Relaxed surfaces of Hg2PAs3 (P21)

Miller indices refer to the conventional cell with roughly a = 5.7 Å, b = 5.4 Å, c = 20.3 Å, beta = 90.2°. A slab's termination, or an adsorbate's site, needn't be the most stable one. Unless it was free, the lattice is the bulk crystal's, which may come from another functional.

A (102) slab (36 As, 24 Hg and 12 P atoms), relaxed in r2SCAN:
72
Lattice="5.4216 0 0 0 23.4817 0 0 0 28.8524" pbc="T T F"
As 3.337 6.935 7.863
As 0.237 13.083 8.031
As 0.223 1.031 8.083
Hg 1.365 10.815 8.137
As 2.287 2.411 8.232
As 2.257 14.505 8.266
Hg 1.382 22.298 8.401
Hg 1.68 4.925 8.463
P 3.241 18.785 8.466
Hg 1.372 16.864 8.843
As 2.366 8.719 9.146
As 4.955 6.146 9.563
P 2.247 20.35 9.566
P 4.847 18.141 9.902
As 4.833 12.589 10.286
As 4.83 0.663 10.373
As 3.1 2.388 10.516
Hg 4.284 10.017 10.518
As 3.125 14.33 10.528
As 0.572 8.018 10.672
P 0.476 19.818 10.833
Hg 4.074 21.664 10.878
Hg 4.133 4.767 11.628
Hg 4.182 16.667 11.825
Hg 1.351 13.072 12.012
Hg 1.392 1.126 12.081
As 3.227 9.737 13.127
As 0.501 3.591 13.183
As 2.189 5.358 13.348
As 0.516 15.446 13.337
Hg 1.395 7.833 13.401
Hg 1.218 19.66 13.423
P 3.155 21.461 13.371
As 2.183 17.232 13.503
As 2.178 11.689 14.079
P 2.118 23.255 14.094
As 4.889 8.994 14.774
P 4.829 20.91 14.758
As 4.894 3.451 15.349
Hg 3.929 1.023 15.429
As 3.227 5.237 15.516
Hg 4.106 12.85 15.452
As 4.9 15.326 15.504
P 0.444 22.704 15.482
As 0.517 10.946 15.726
As 3.212 17.092 15.669
Hg 4.062 7.611 16.841
Hg 4.102 19.558 16.772
Hg 1.471 4.016 17.027
Hg 1.422 15.916 17.225
P 3.187 0.865 18.02
Hg 1.364 22.5 17.975
As 3.283 12.665 18.181
As 0.415 6.353 18.325
Hg 1.573 10.666 18.335
As 0.389 18.296 18.336
As 2.119 20.02 18.48
As 2.122 8.094 18.566
P 2.136 2.542 18.95
P 4.958 0.333 19.287
As 2.244 14.537 19.29
As 5.077 11.964 19.706
Hg 4.083 3.819 20.009
P 0.531 1.898 20.387
Hg 4.391 15.758 20.389
Hg 4.093 21.867 20.451
As 4.968 6.178 20.586
As 4.997 18.272 20.62
Hg 4.076 9.868 20.716
As 2.948 7.6 20.822
As 2.933 19.652 20.769
As 0.626 13.748 20.989

A (10-2) slab (36 As, 24 Hg and 12 P atoms), relaxed in r2SCAN:
72
Lattice="5.4216 0 0 0 23.3727 0 0 0 28.9269" pbc="T T F"
As 0.628 4.909 7.983
As 2.915 10.759 7.964
As 0.625 16.887 7.986
Hg 4.032 13.026 8.123
As 4.986 9.402 8.152
Hg 3.962 1.142 8.455
Hg 4.358 6.912 8.508
P 2.944 22.309 8.551
Hg 4.387 18.795 8.71
P 4.868 21.225 8.703
As 5.042 15.079 9.202
As 5.128 3.172 9.352
As 2.239 5.739 9.67
As 2.187 17.645 9.761
As 2.119 11.203 10.241
As 0.399 9.472 10.431
Hg 1.53 13.746 10.53
P 2.047 22.723 10.555
P 0.338 21.312 10.712
Hg 1.635 1.844 10.752
As 3.29 3.901 10.83
As 3.254 15.735 10.759
Hg 1.44 7.132 11.739
Hg 1.224 19.022 11.814
Hg 4.072 10.711 11.95
Hg 3.877 22.18 12.266
As 0.494 14.091 13.093
As 0.48 2.253 13.265
As 3.216 8.348 13.274
Hg 4.131 16.019 13.427
P 3.126 19.876 13.417
As 4.913 6.595 13.476
Hg 4.053 4.147 13.552
P 4.824 18.426 13.575
As 4.857 12.129 14.013
As 4.874 0.286 14.195
As 2.163 14.816 14.732
As 2.146 2.973 14.914
Hg 1.342 10.955 15.375
P 2.113 20.049 15.352
As 2.202 8.506 15.451
P 0.415 18.599 15.51
Hg 1.42 22.455 15.5
As 0.505 6.754 15.653
As 3.191 12.848 15.662
As 3.205 1.011 15.834
Hg 1.166 16.295 16.661
Hg 1.361 4.391 16.977
Hg 3.935 19.453 17.113
Hg 4.151 7.97 17.188
As 0.579 11.201 18.097
Hg 4.346 13.258 18.175
P 3.049 17.163 18.215
As 0.543 22.74 18.168
Hg 4.241 1.356 18.397
P 4.758 15.752 18.372
As 3.11 5.629 18.495
As 4.83 3.899 18.686
As 4.898 20.83 19.166
As 4.949 9.363 19.257
As 2.417 11.93 19.575
As 2.331 0.023 19.725
P 2.157 17.249 20.224
Hg 1.676 19.68 20.217
Hg 1.647 8.19 20.419
P 0.234 16.165 20.375
Hg 1.251 13.96 20.472
Hg 1.322 2.075 20.804
As 2.275 5.7 20.775
As 3.339 10.193 20.944
As 3.336 21.587 20.941
As 0.204 4.343 20.963

A (001) slab (12 As, 8 Hg and 4 P atoms), relaxed in r2SCAN with the first 12 atoms held:
24
Lattice="5.4216 0 0 0 5.7042 0 0 0 32.7178" pbc="T T F"
Hg 3.982 5.006 12.271
P 2.136 3.239 12.612
P 3.172 1.6 13.637
P 0.461 4.104 13.836
P 4.847 2.465 14.86
Hg 1.271 0.698 15.201
Hg 4.161 3.515 17.034
As 2.194 5.272 17.383
As 3.227 1.361 18.609
As 0.521 4.226 18.836
As 4.904 0.317 20.053
Hg 1.427 2.065 20.403
As 1.978 5.543 7.188
Hg 3.806 3.761 7.626
As 3.143 1.392 8.619
As 0.593 4.392 8.872
As 4.89 0.43 10.083
Hg 1.435 2.183 10.454
Hg 4.121 4.913 22.268
As 2.179 3.167 22.638
As 3.306 1.427 23.848
As 0.428 4.129 24.094
Hg 1.093 0.793 25.086
As 4.689 2.579 25.532

A (112) slab (36 As, 24 Hg and 12 P atoms), relaxed in r2SCAN with the first 24 atoms held:
72
Lattice="7.8697 0 0 -0.4806 21.9468 0 0 0 23.5654" pbc="T T F"
Hg 3.849 9.59 10.734
As 2.099 7.622 10.849
As 6.04 7.828 10.943
Hg -0.292 20.789 10.89
As 5.834 18.819 10.985
As 1.913 19.029 11.072
P 1.783 3.427 11.297
Hg 4.221 0.607 11.409
Hg -0.088 11.346 11.416
As 5.449 14.576 11.42
Hg 7.1 3.701 11.533
Hg 2.841 14.826 11.74
As 0.187 8.788 11.834
As 3.924 19.996 11.969
As 5.646 5.775 12.22
Hg 3.017 5.371 12.294
Hg 6.777 16.583 12.419
As 1.514 16.983 12.354
P 2.257 1.792 12.68
P 0.477 0.427 12.814
P 6.445 1.519 12.832
As 4.122 11.195 12.767
As 2.108 12.507 12.758
As 6.034 12.72 12.831
As 5.846 9.13 6.82
As 2.191 9.018 7.022
As 1.499 20.16 7.057
As 5.719 20.146 7.177
As 1.549 15.857 7.327
Hg 0.068 10.483 7.628
P 5.632 4.75 7.723
Hg 3.568 21.5 7.872
As 4.069 10.066 8.161
Hg 7.148 16.673 8.18
Hg 3.351 5.477 8.256
As -0.242 21.142 8.274
Hg 6.469 7.093 8.366
Hg 3.793 12.608 8.377
As 1.483 7.2 8.518
Hg 0.14 1.805 8.552
As 5.192 18.285 8.691
Hg 2.365 17.883 8.75
As 5.96 14.129 9.04
P 5.921 3.165 9.109
As 0.003 12.683 9.091
As 1.91 14.243 9.113
P 4.146 1.789 9.159
P 2.341 3.015 9.166
Hg 0.237 7.882 14.39
As 6.222 6.076 14.571
Hg 3.954 18.999 14.564
As 2.498 6.396 14.669
As 2.06 17.239 14.701
As 6.231 17.56 14.823
P 6.104 2.091 14.935
Hg 0.123 20.881 14.879
Hg 4.12 9.81 15.088
As 1.938 13.134 15.123
Hg 3.66 2.816 15.422
Hg 0.119 3.561 15.547
As 4.479 7.301 15.732
As 6.41 11.44 15.677
Hg 7.402 14.032 15.747
Hg 3.892 14.68 15.663
P 2.875 0.34 15.777
As 0.326 18.514 15.869
P 4.095 21.196 15.891
As 0.258 10.023 16.024
P 6.456 0.289 16.108
As 2.211 4.703 16.388
As 2.325 11.206 16.515
As 5.894 15.918 16.581

A (112) slab (36 As, 24 Hg and 12 P atoms), relaxed in r2SCAN with the first 24 atoms held:
72
Lattice="7.8697 0 0 -0.4806 21.9468 0 0 0 23.5654" pbc="T T F"
Hg 3.849 9.59 10.734
As 2.099 7.622 10.849
As 6.04 7.828 10.943
Hg -0.292 20.789 10.89
As 5.834 18.819 10.985
As 1.913 19.029 11.072
P 1.783 3.427 11.297
Hg 4.221 0.607 11.409
Hg -0.088 11.346 11.416
As 5.449 14.576 11.42
Hg 7.1 3.701 11.533
Hg 2.841 14.826 11.74
As 0.187 8.788 11.834
As 3.924 19.996 11.969
As 5.646 5.775 12.22
Hg 3.017 5.371 12.294
Hg 6.777 16.583 12.419
As 1.514 16.983 12.354
P 2.257 1.792 12.68
P 0.477 0.427 12.814
P 6.445 1.519 12.832
As 4.122 11.195 12.767
As 2.108 12.507 12.758
As 6.034 12.72 12.831
As 5.837 9.124 6.814
As 2.191 9.03 7.025
As 1.57 20.175 7.056
As 5.769 20.171 7.167
As 1.548 15.86 7.366
Hg 0.056 10.457 7.623
P 5.641 4.75 7.699
Hg 3.63 21.538 7.864
Hg 3.366 5.491 8.247
As 4.071 10.061 8.159
Hg 7.148 16.69 8.198
As -0.188 21.149 8.278
Hg 6.477 7.089 8.371
Hg 3.823 12.608 8.389
Hg 0.143 1.801 8.535
As 1.487 7.203 8.516
Hg 2.382 17.946 8.704
As 5.203 18.317 8.679
As 5.967 14.139 9.041
P 5.933 3.177 9.104
As -0.002 12.673 9.086
As 1.906 14.225 9.12
P 4.154 1.808 9.168
P 2.347 3.032 9.166
Hg 0.237 7.862 14.384
As 6.221 6.061 14.567
Hg 3.955 18.985 14.556
As 2.495 6.382 14.679
As 2.061 17.225 14.703
As 6.228 17.543 14.826
P 6.105 2.079 14.939
Hg 0.128 20.876 14.875
Hg 4.134 9.78 15.061
As 1.929 13.124 15.125
Hg 3.672 2.814 15.427
Hg 0.123 3.542 15.551
As 4.476 7.286 15.739
As 6.426 11.407 15.679
Hg 7.377 13.999 15.745
Hg 3.88 14.675 15.669
P 2.872 0.337 15.77
As 0.323 18.504 15.864
P 4.087 21.183 15.878
As 0.28 9.997 16.036
P 6.45 0.271 16.105
As 2.21 4.687 16.396
As 2.343 11.187 16.498
As 5.891 15.9 16.584
